Relaxed surfaces of B3AsO6 (P212121)

Miller indices refer to the conventional cell with roughly a = 5.3 Å, b = 9.5 Å, c = 10.1 Å. A slab's termination, or an adsorbate's site, needn't be the most stable one. Unless it was free, the lattice is the bulk crystal's, which may come from another functional.

A (011) slab (8 As, 24 B and 48 O atoms), relaxed in r2SCAN+rVV10 with the first 30 atoms held:
80
Lattice="5.3465 0 0 0 13.9264 0 0 0 27.0321" pbc="T T F"
O 4.214 8.789 10.853
B 4.537 11.524 11.066
O 4.673 12.873 11.188
O 2.311 0.124 11.467
O 0.674 5.561 11.517
B 4.025 2.366 11.959
B 3.355 4.657 12.003
B 3.995 9.421 12.057
O 4.112 10.781 12.149
As 1.699 6.886 12.258
As 3.647 13.535 12.555
O 4.364 1.238 12.651
O 3.805 3.53 12.661
O 3.036 5.77 12.708
O 3.656 8.664 13.141
O 0.982 6.886 13.891
O 0.362 9.779 14.324
O 1.691 0.385 14.381
O 1.132 12.019 14.371
As 0.974 2.014 14.477
As 4.372 8.663 14.774
O 1.439 4.768 14.883
B 1.322 6.128 14.976
B 0.682 10.892 15.029
B 1.352 13.183 15.073
O 3.347 9.988 15.515
O 4.984 1.499 15.565
O 1.999 2.676 15.844
B 1.864 4.026 15.966
O 1.541 6.76 16.18
As 4.236 2.483 7.248
O 0.425 3.402 7.286
As 0.674 9.451 7.328
O 1.183 5.651 7.431
O 1.67 7.986 7.516
O 4.769 0.895 7.861
B 0.717 4.503 8.037
O 0.57 12.746 8.006
B 1.354 6.815 8.155
O 1.67 10.58 8.304
B 0.378 0.123 8.46
O 3.401 3.403 8.559
O 4.843 8.922 8.576
B 1.384 11.87 8.703
O 0.492 4.487 9.402
O 1.141 0.59 9.498
O 1.209 6.758 9.524
B 4.621 9.529 9.762
O 2.041 12.321 9.835
B 3.555 3.452 9.914
O 4.83 10.887 9.892
B 0.796 5.596 10.154
B 1.844 13.62 10.274
O 3.952 2.337 10.597
O 3.207 4.599 10.617
O 0.533 10.95 16.415
O 1.279 13.213 16.435
B 4.517 1.93 16.758
B 3.47 9.954 16.878
O 2.157 4.663 17.14
B 0.882 12.097 17.118
O 4.714 3.228 17.197
B 1.948 6.021 17.27
O 3.814 1.033 17.535
O 3.882 8.791 17.508
O 3.165 11.063 17.63
B 4.057 3.679 18.329
O 2.169 6.627 18.456
O 0.727 12.146 18.473
B 3.052 1.5 18.572
O 4.343 4.969 18.728
B 4.027 8.735 18.877
O 3.243 2.803 19.026
B 3.39 11.047 18.995
O 2.096 0.728 19.171
O 4.343 7.563 19.516
O 3.857 9.898 19.601
As 3.347 6.098 19.704
O 3.098 12.147 19.746
As 1.563 13.066 19.784

A (101) slab (12 As, 36 B and 72 O atoms), relaxed in r2SCAN+rVV10:
120
Lattice="9.5509 0 0 0 11.459 0 0 0 27.8496" pbc="T T F"
As 6.091 0.69 7.616
O 7.287 1.948 7.585
O 6.624 6.88 7.89
B 5.596 7.769 8.048
O 8.235 8.617 8.045
B 7.325 3.265 8.1
O 8.487 3.903 8.102
B 7.969 7.226 8.07
O 4.311 7.368 8.145
O 5.896 9.135 8.124
B 7.217 9.49 8.158
O 8.912 6.326 8.27
O 7.456 10.885 8.323
O 0.642 0.171 8.48
O 2.989 0.735 8.617
O 6.153 3.821 8.584
As 3.802 5.768 8.843
B 1.675 0.922 8.991
B 8.726 5.049 9.007
O 5.313 1.118 9.124
B 3.974 1.36 9.368
B 6.32 4.882 9.471
As 8.794 0.185 9.608
O 0.388 4.745 9.739
O 1.343 1.877 9.922
O 7.547 5.232 9.905
O 5.196 5.552 9.936
O 2.695 6.488 10.019
O 3.643 2.306 10.3
B 2.415 7.79 10.298
O 1.105 8.227 10.306
O 9.116 10.051 10.282
B 0.839 9.558 10.458
B 2.314 2.613 10.566
O 3.424 8.674 10.584
O 1.857 10.461 10.713
B 3.151 9.999 10.832
O 4.166 10.857 11.121
O 2.02 3.585 11.45
As 0.801 4.942 11.403
O 6.812 11.29 11.667
As 5.622 9.964 11.813
O 8.897 4.021 12.089
B 7.887 4.892 12.328
O 6.583 4.462 12.489
O 8.177 6.232 12.543
B 7.076 0.838 12.556
B 5.571 5.378 12.723
O 5.871 6.72 12.85
B 7.189 7.122 12.835
O 8.39 1.083 12.889
O 4.294 4.951 12.9
O 6.07 1.583 13.103
O 7.476 8.436 13.11
O 0.553 9.21 13.198
O 2.872 9.757 13.337
O 5.184 10.326 13.511
As 3.86 3.34 13.55
B 1.571 9.911 13.771
B 8.681 1.988 13.892
B 3.905 10.446 13.957
B 6.346 2.522 14.079
O 0.409 2.107 14.339
As 8.635 9.094 14.299
O 7.647 2.676 14.512
O 5.329 3.223 14.652
O 2.7 3.997 14.74
O 1.295 10.85 14.746
O 9.069 7.483 14.95
B 2.413 5.311 15.014
O 1.095 5.713 15
O 3.614 11.35 14.961
B 0.795 7.056 15.126
B 2.3 0.136 15.294
O 3.401 6.202 15.307
O 1.807 7.971 15.36
B 3.111 7.541 15.521
O 4.121 8.413 15.76
As 0.846 2.469 16.037
O 2.037 1.143 16.183
As 5.577 7.491 16.447
O 6.796 8.848 16.4
O 8.942 1.577 16.729
B 7.927 2.434 17.018
O 6.632 1.972 17.137
O 8.199 3.76 17.265
B 7.09 9.82 17.283
B 5.615 2.875 17.392
O 5.881 4.206 17.543
O 8.419 10.128 17.549
O 4.341 2.382 17.567
B 7.19 4.644 17.552
O 7.47 5.945 17.83
O 0.421 6.881 17.914
O 2.771 7.201 17.944
O 6.118 10.556 17.927
O 5.163 7.688 18.111
As 4.019 0.789 18.241
B 1.545 7.551 18.379
B 8.749 11.073 18.481
O 0.538 11.316 18.726
B 3.95 7.384 18.843
B 6.45 0.052 18.859
As 8.578 6.665 19.007
O 7.765 0.24 19.232
O 1.378 8.613 19.266
O 5.417 0.804 19.369
O 2.681 1.548 19.527
O 4.137 6.107 19.58
B 2.442 2.943 19.692
O 1.121 3.299 19.726
O 9.086 5.065 19.704
O 3.712 8.53 19.748
B 2.549 9.168 19.75
O 3.46 3.816 19.804
B 0.82 4.665 19.802
B 3.194 5.208 19.779
O 1.848 5.553 19.959
As 1.316 0.284 20.233
O 2.512 10.485 20.264

A (110) slab (12 As, 36 B and 72 O atoms), relaxed in r2SCAN+rVV10 with the first 62 atoms held:
120
Lattice="10.1353 0 0 0 10.9456 0 0 0 29.9912" pbc="T T F"
B 7.936 2.553 11.477
B 7.267 8.011 11.451
O 9.231 2.954 11.641
O 4.163 5.771 11.605
B 9.476 8.904 11.572
B 6.299 0.826 11.676
O 7.57 1.303 11.925
O 5.972 10.502 12.02
O 7.633 6.975 12.282
B 3.837 4.813 12.508
O 9.819 7.926 12.478
O 4.752 3.825 12.847
B 8.904 6.939 12.818
O 2.565 4.777 13.044
O 0.904 1.25 13.306
O 2.503 10.449 13.401
O 9.231 5.981 13.721
O 4.164 8.798 13.685
B 1.231 10.925 13.65
B 4.409 2.848 13.754
B 2.868 9.199 13.849
B 2.199 3.741 13.875
O 5.307 1.896 14.131
As 9.919 2.285 14.258
O 3.126 2.812 14.261
O 0.904 3.672 14.303
O 0.316 10.119 14.314
O 1.942 8.384 14.44
O 4.828 6.347 14.703
B 0.659 8.835 14.674
As 5.284 8.112 14.89
As 0.216 6.252 15.101
B 5.727 5.528 15.317
O 9.896 8.016 15.288
O 7.009 5.979 15.552
O 8.194 0.606 15.73
As 4.852 1.133 15.734
O 5.384 4.244 15.677
O 5.972 10.692 15.688
O 0.24 1.522 15.86
B 7.936 5.164 16.142
B 7.267 10.622 16.116
B 9.476 0.57 16.237
B 6.299 3.438 16.341
O 9.231 5.565 16.306
O 4.163 8.382 16.271
O 7.57 3.914 16.59
O 5.972 2.168 16.686
O 7.633 9.587 16.947
O 9.819 10.538 17.144
B 3.837 7.425 17.173
O 4.752 6.437 17.513
B 8.904 9.55 17.484
O 2.565 7.388 17.709
O 0.904 3.861 17.971
O 2.503 2.115 18.066
O 4.164 0.464 18.35
B 1.231 2.591 18.315
B 4.409 5.459 18.42
O 9.231 8.593 18.386
B 2.868 0.865 18.514
B 2.199 6.353 18.54
O 4.184 3.346 7.16
B 3.864 2.335 7.901
O 4.749 1.252 8.189
O 2.565 2.219 8.509
O 0.841 9.512 8.625
O 2.47 7.798 8.692
B 4.409 0.246 9.016
O 4.211 6.25 9.031
B 1.205 8.25 8.954
B 2.903 6.556 9.103
B 2.22 1.121 9.203
O 3.105 0.121 9.501
O 5.326 10.256 9.462
O 1.963 5.675 9.629
O 0.292 7.381 9.571
As 9.93 10.607 9.577
O 0.907 1.035 9.677
B 0.696 6.115 9.877
O 4.829 3.756 10.089
As 5.296 5.515 10.213
O 9.946 5.229 10.48
B 5.733 2.919 10.642
O 7.051 3.347 10.822
As 0.47 3.613 10.794
O 5.981 8.087 11.021
As 4.853 9.491 11.012
O 5.384 1.655 11.051
O 8.201 8.939 11.066
O 0.246 9.837 11.174
O 5.313 4.527 18.817
O 0.317 1.763 18.94
O 3.133 5.424 18.925
As 9.921 4.873 18.979
O 0.913 6.276 18.97
O 1.984 0.071 19.169
As 5.537 10.751 19.197
B 0.665 0.499 19.349
O 4.878 9.135 19.511
As 0.228 8.849 19.778
O 9.897 10.607 19.902
B 5.763 8.248 20.114
O 5.974 2.383 20.314
As 4.863 3.756 20.414
O 5.36 6.982 20.42
O 7.031 8.688 20.362
O 8.173 3.297 20.49
O 0.258 4.107 20.529
B 7.287 2.296 20.788
B 7.971 7.807 20.888
B 9.476 3.172 20.975
B 6.273 6.114 21.037
O 9.279 8.114 20.961
O 7.537 6.565 21.299
O 5.908 4.851 21.366
O 7.632 1.199 21.482
O 9.817 2.165 21.802
B 8.932 1.083 22.09
O 9.251 0.072 22.831

A (201) slab (16 As, 48 B and 96 O atoms), relaxed in r2SCAN+rVV10 with the first 75 atoms held:
160
Lattice="9.5509 0 0 0 20.9639 0 0 0 26.3363" pbc="T T F"
As 5.639 12.694 10.533
As 8.688 2.63 10.643
O 1.321 4.417 10.634
B 7.096 15.126 10.784
B 2.321 5.283 10.983
O 8.406 15.424 11.089
O 6.096 15.992 11.133
As 3.912 17.779 11.124
As 0.863 7.715 11.234
O 9.126 1.206 11.65
O 2.051 6.449 11.642
B 8.699 16.539 11.849
B 0.852 0.809 11.875
O 1.879 1.741 11.929
B 6.375 17.124 11.871
O 1.145 20.428 11.986
B 3.176 1.329 12.145
O 8.966 7.013 12.11
O 8.23 9.266 12.124
O 0.585 12.251 12.12
O 2.896 12.834 12.09
O 5.2 13.437 12.111
O 2.725 18.68 12.103
B 2.455 20.019 12.105
O 4.19 2.233 12.242
B 7.951 7.917 12.207
B 7.23 10.191 12.247
O 7.5 11.53 12.249
O 0.425 16.773 12.241
O 5.361 17.959 12.232
O 3.455 20.944 12.228
O 7.672 17.376 12.262
O 6.655 7.505 12.423
O 5.921 9.782 12.366
B 5.627 8.437 12.477
B 1.6 13.086 12.481
B 3.924 13.671 12.503
O 6.826 2.797 12.71
O 4.35 8.04 12.703
As 5.639 1.531 13.118
As 8.688 12.431 13.228
O 1.321 14.218 13.219
O 3.63 14.786 13.263
B 7.096 3.963 13.369
B 2.321 15.084 13.568
O 8.406 4.26 13.674
O 6.096 4.829 13.718
As 3.912 6.616 13.709
As 0.863 17.516 13.819
O 9.126 11.006 14.234
O 2.051 16.25 14.227
B 8.699 5.375 14.434
B 6.375 5.961 14.456
B 0.852 10.609 14.46
O 1.879 11.541 14.514
O 1.145 9.265 14.571
O 0.585 1.088 14.705
O 2.896 1.67 14.675
O 5.2 2.273 14.696
O 2.725 7.516 14.688
B 2.455 8.855 14.69
B 3.176 11.13 14.73
O 8.966 16.813 14.695
O 8.23 19.066 14.709
O 7.5 0.367 14.834
O 0.425 5.609 14.826
O 7.672 6.212 14.847
O 5.361 6.795 14.817
O 3.455 9.781 14.813
B 7.951 17.717 14.792
B 7.23 19.991 14.832
O 6.655 17.305 15.008
O 5.921 19.582 14.951
B 3.924 2.508 15.088
B 5.627 18.238 15.062
O 6.7 8.721 7.398
O 8.269 10.507 7.409
B 5.658 9.605 7.483
O 5.922 10.968 7.481
B 7.229 11.372 7.487
B 8.034 9.124 7.56
O 4.372 9.182 7.594
O 7.426 12.752 7.607
O 8.999 8.279 7.878
O 7.288 3.909 8.214
O 8.55 5.892 8.302
B 7.372 5.298 8.445
As 6.085 2.694 8.517
As 3.881 7.859 8.714
As 8.455 13.664 8.66
O 6.225 5.971 8.824
B 8.822 7.216 8.896
B 6.428 7.198 9.442
O 1.889 12.898 9.392
O 7.439 1.646 9.533
O 2.909 3.017 9.518
O 9.122 12.3 9.505
B 7.229 0.214 9.583
O 0.562 2.463 9.558
O 3.522 11.171 9.626
B 0.908 11.94 9.583
B 3.203 12.509 9.558
O 8.241 20.327 9.579
O 5.896 20.863 9.617
O 0.493 7.083 9.666
O 7.663 7.637 9.747
O 2.835 8.892 9.714
B 2.536 10.211 9.673
O 1.219 10.62 9.715
O 4.233 13.411 9.662
O 5.317 7.965 9.774
O 6.608 18.597 9.825
B 8.035 18.882 9.754
B 5.616 19.51 9.834
B 1.605 3.285 9.898
O 5.26 3.468 9.855
O 8.929 17.988 9.868
O 6.892 14.006 9.986
B 3.929 3.781 10.052
O 4.316 19.174 10.083
O 3.638 4.939 10.735
O 4.231 12.007 14.707
B 1.622 1.904 15.105
O 6.818 12.739 15.117
O 4.356 17.805 15.338
As 5.737 11.367 15.529
O 3.636 3.746 15.659
As 8.686 1.243 15.814
O 1.356 3.088 15.83
B 7.134 13.855 15.834
B 2.366 3.975 16.035
O 8.45 14.228 15.987
As 1.18 6.545 16.064
O 6.146 14.655 16.357
As 4.012 16.409 16.368
O 2.136 5.246 16.628
B 8.774 15.316 16.755
O 9.116 20.8 16.833
O 4.156 1.102 16.935
O 0.632 11.006 16.891
O 1.853 0.452 17.041
O 0.553 15.625 16.959
B 3.284 0.191 17.106
O 2.98 11.452 17.119
O 5.306 11.958 17.139
B 6.467 15.785 17.078
B 0.875 20.484 17.058
B 1.564 11.753 17.332
B 2.525 18.843 17.342
O 1.185 19.141 17.276
O 3.516 19.722 17.334
O 7.783 16.047 17.395
O 5.44 16.621 17.437
O 2.742 17.417 17.443
B 4.002 12.263 17.471
O 1.422 13.025 18.03
O 3.78 13.449 18.141
B 2.465 13.815 18.309
As 1.249 16.412 18.364
O 2.321 15.13 18.797

A (100) slab (8 As, 24 B and 48 O atoms), relaxed in r2SCAN+rVV10 with the first 26 atoms held:
80
Lattice="9.5509 0 0 0 10.1353 0 0 0 25.2815" pbc="T T F"
B 8.699 8.904 10.622
O 7.672 9.819 10.808
O 0.425 9.231 10.942
O 5.2 5.972 11.667
O 2.896 5.384 11.8
O 0.585 4.828 11.978
B 3.924 6.299 11.986
B 1.6 5.727 12.114
As 0.863 0.216 12.278
O 7.5 4.164 12.286
O 3.63 7.57 12.436
O 1.321 7.009 12.539
B 7.23 2.868 12.626
O 8.23 1.942 12.743
B 2.321 7.936 12.656
O 5.921 2.503 12.845
As 8.688 5.284 13.003
O 2.051 9.231 12.995
B 7.951 0.659 13.168
B 5.627 1.231 13.295
O 8.966 9.896 13.304
O 6.655 0.316 13.481
O 4.35 0.904 13.615
O 9.126 4.163 14.34
O 1.879 4.752 14.473
B 0.852 3.837 14.659
O 7.35 4.093 7.555
B 7.163 2.706 7.731
O 8.178 1.834 7.822
O 5.835 2.354 7.806
B 5.563 1.045 8.147
B 7.982 0.444 8.198
O 6.561 0.14 8.291
As 8.37 5.243 8.331
O 4.252 0.701 8.383
O 8.876 9.714 8.498
O 1.833 4.683 9.196
O 4.177 5.255 9.341
O 9.065 4.133 9.487
B 3.144 4.355 9.459
B 0.843 3.813 9.632
O 6.896 5.922 9.562
As 3.829 9.827 9.781
O 3.464 3.083 9.885
B 7.136 7.251 10.017
O 1.161 2.575 10.115
O 6.118 8.129 10.087
B 2.473 2.173 10.168
As 5.557 4.773 10.388
O 8.407 7.553 10.352
B 6.388 9.442 10.499
O 2.766 0.902 10.551
O 5.316 0.122 10.744
O 4.235 5.19 14.537
O 6.785 5.97 14.73
B 3.162 4.374 14.783
O 1.144 2.486 14.929
As 3.994 9.841 14.894
B 7.078 7.241 15.113
O 3.433 3.061 15.195
O 8.39 7.642 15.167
B 2.414 2.184 15.264
O 6.087 8.15 15.397
As 5.722 4.76 15.501
B 8.708 8.881 15.65
O 2.655 0.855 15.72
O 0.486 9.2 15.795
B 6.407 9.423 15.823
O 5.374 0.187 15.941
O 7.718 9.75 16.086
O 0.675 4.647 16.783
O 5.298 5.769 16.898
As 1.181 0.176 16.951
O 2.99 5.208 16.99
B 1.569 5.511 17.084
B 3.988 6.113 17.135
O 1.372 6.902 17.459
O 3.716 7.422 17.475
B 2.388 7.773 17.55
O 2.201 9.16 17.726

A (121) slab (16 As, 48 B and 96 O atoms), relaxed in r2SCAN+rVV10 with the first 90 atoms held:
160
Lattice="11.459 0 0 6.47 13.4413 0 0 0 30.8234" pbc="T T F"
O 9.753 8.337 11.446
O 3.537 0.819 11.685
As 13.924 11.71 11.962
O 4.944 6.962 12.124
O 7.947 10.515 12.201
O 5.175 2.455 12.293
As 9.968 5.298 12.275
As 14.789 7.737 12.285
O 15.445 9.395 12.271
B 5.29 9.801 12.297
B 11.611 10.116 12.424
B 4.452 1.308 12.596
B 10.476 8.023 12.589
As 11.598 1.61 12.884
B 5.383 5.964 12.93
O 12.599 10.944 12.877
O 11.294 4.376 13.031
O 11.39 8.929 13.087
O 6.684 13.234 13.107
O 10.336 6.809 13.178
O 6.164 9.322 13.234
B 7.497 9.677 13.196
O 6.717 5.892 13.275
O 4.486 5.049 13.467
O 13.046 5.908 13.541
O 9.983 1.762 13.66
O 4.592 0.707 13.803
B 12.281 4.821 13.864
O 14.714 7.496 14.099
O 8.355 9.166 14.123
B 7.143 4.945 14.18
B 7.415 12.893 14.204
B 4.936 4.045 14.295
B 13.982 6.395 14.43
O 8.447 4.967 14.586
O 1.882 0.336 14.7
O 8.211 0.601 14.719
B 9.545 0.947 14.651
O 6.269 4.003 14.65
O 4.078 3.113 14.797
O 7.259 11.664 14.806
O 12.502 4.147 15.045
As 4.959 1.596 15.323
O 13.909 10.29 15.485
O 10.441 0.401 15.561
As 7.474 8.626 15.635
As 12.294 11.065 15.645
O 12.951 12.723 15.631
O 14.139 5.782 15.653
B 14.255 13.128 15.657
B 2.647 0.002 15.785
B 7.981 11.35 15.949
B 13.416 4.636 15.956
O 3.634 0.83 16.237
As 9.103 4.937 16.244
B 14.347 9.291 16.29
O 8.799 7.703 16.392
O 8.896 12.256 16.447
O 9.179 3.12 16.467
O 7.841 10.137 16.538
O 15.682 9.22 16.635
O 15.129 12.649 16.594
B 16.462 13.004 16.556
O 13.451 8.376 16.827
O 10.551 9.236 16.901
O 7.489 5.09 17.021
O 2.097 4.035 17.163
B 9.786 8.148 17.224
B 4.648 8.272 17.54
O 12.219 10.823 17.459
O 17.32 12.494 17.483
B 9.91 2.779 17.565
B 13.901 7.372 17.656
B 11.488 9.723 17.79
O 5.952 8.295 17.946
B 7.051 4.274 18.011
O 3.774 7.331 18.01
O 10.846 3.663 18.06
O 5.716 3.929 18.079
O 9.753 1.55 18.166
O 13.042 6.441 18.157
O 10.007 7.474 18.405
As 2.465 4.923 18.683
O 4.944 0.176 18.845
O 7.947 3.729 18.921
As 3.33 0.951 19.005
O 3.986 2.609 18.991
B 5.29 3.014 19.018
O 11.645 9.11 19.013
B 11.611 3.329 19.145
O 9.926 8.697 7.141
O 8.194 7.321 8.029
B 9.541 7.752 7.958
O 7.526 3.516 8.691
As 5.89 4.296 8.765
O 10.451 7.111 8.837
O 6.488 5.932 8.892
B 7.798 6.381 8.914
As 8.782 11.774 9.182
B 7.992 2.578 9.527
O 9.876 13.239 9.536
O 9.329 2.449 9.81
B 10.002 6.279 9.803
O 9.189 10.091 9.825
O 8.671 5.879 9.855
O 4.47 1.978 9.957
O 7.111 1.686 10.146
B 3.784 0.83 10.346
O 7.485 12.008 10.394
O 5.616 3.995 10.545
B 9.774 1.541 10.739
O 10.841 5.804 10.79
B 7.572 0.693 10.935
B 5.086 2.795 10.915
B 9.913 9.608 10.858
O 8.902 0.557 11.208
O 11.034 1.626 11.202
O 10.925 10.446 11.315
B 7.052 11.116 11.33
O 5.714 10.75 11.392
O 13.142 13.208 11.457
As 16.175 11.919 19.032
As 6.998 8.98 19.213
B 10.516 1.176 19.26
B 10.925 7.965 19.318
O 12.609 4.143 19.596
O 6.348 10.748 19.613
B 11.952 12.644 19.636
O 11.412 2.099 19.767
O 13.315 12.591 19.825
O 16.77 13.405 19.854
O 6.159 2.602 20.015
B 7.462 2.995 19.966
O 7.979 12.462 20.181
O 11.135 11.717 20.26
O 11.051 7.361 20.517
O 6.217 8.03 20.493
B 7.299 11.34 20.535
B 13.91 11.591 20.616
O 15.237 11.466 20.691
O 3.161 0.65 20.771
O 8.313 2.691 21.011
B 11.698 10.741 21.054
B 8.894 12.982 21.12
O 13.049 10.721 21.285
B 7.015 7.34 21.362
O 10.875 9.788 21.597
O 8.281 7.766 21.658
O 7.513 10.656 21.663
O 6.551 6.133 21.861
As 11.603 8.21 22.023
O 9.03 12.397 22.33
B 9.088 7.069 22.533
B 7.419 5.371 22.588
As 7.821 2.535 22.683
B 8.428 11.16 22.662
O 7.051 4.068 22.914
O 8.636 5.827 22.982
O 10.283 7.509 22.97
O 8.628 10.506 23.762
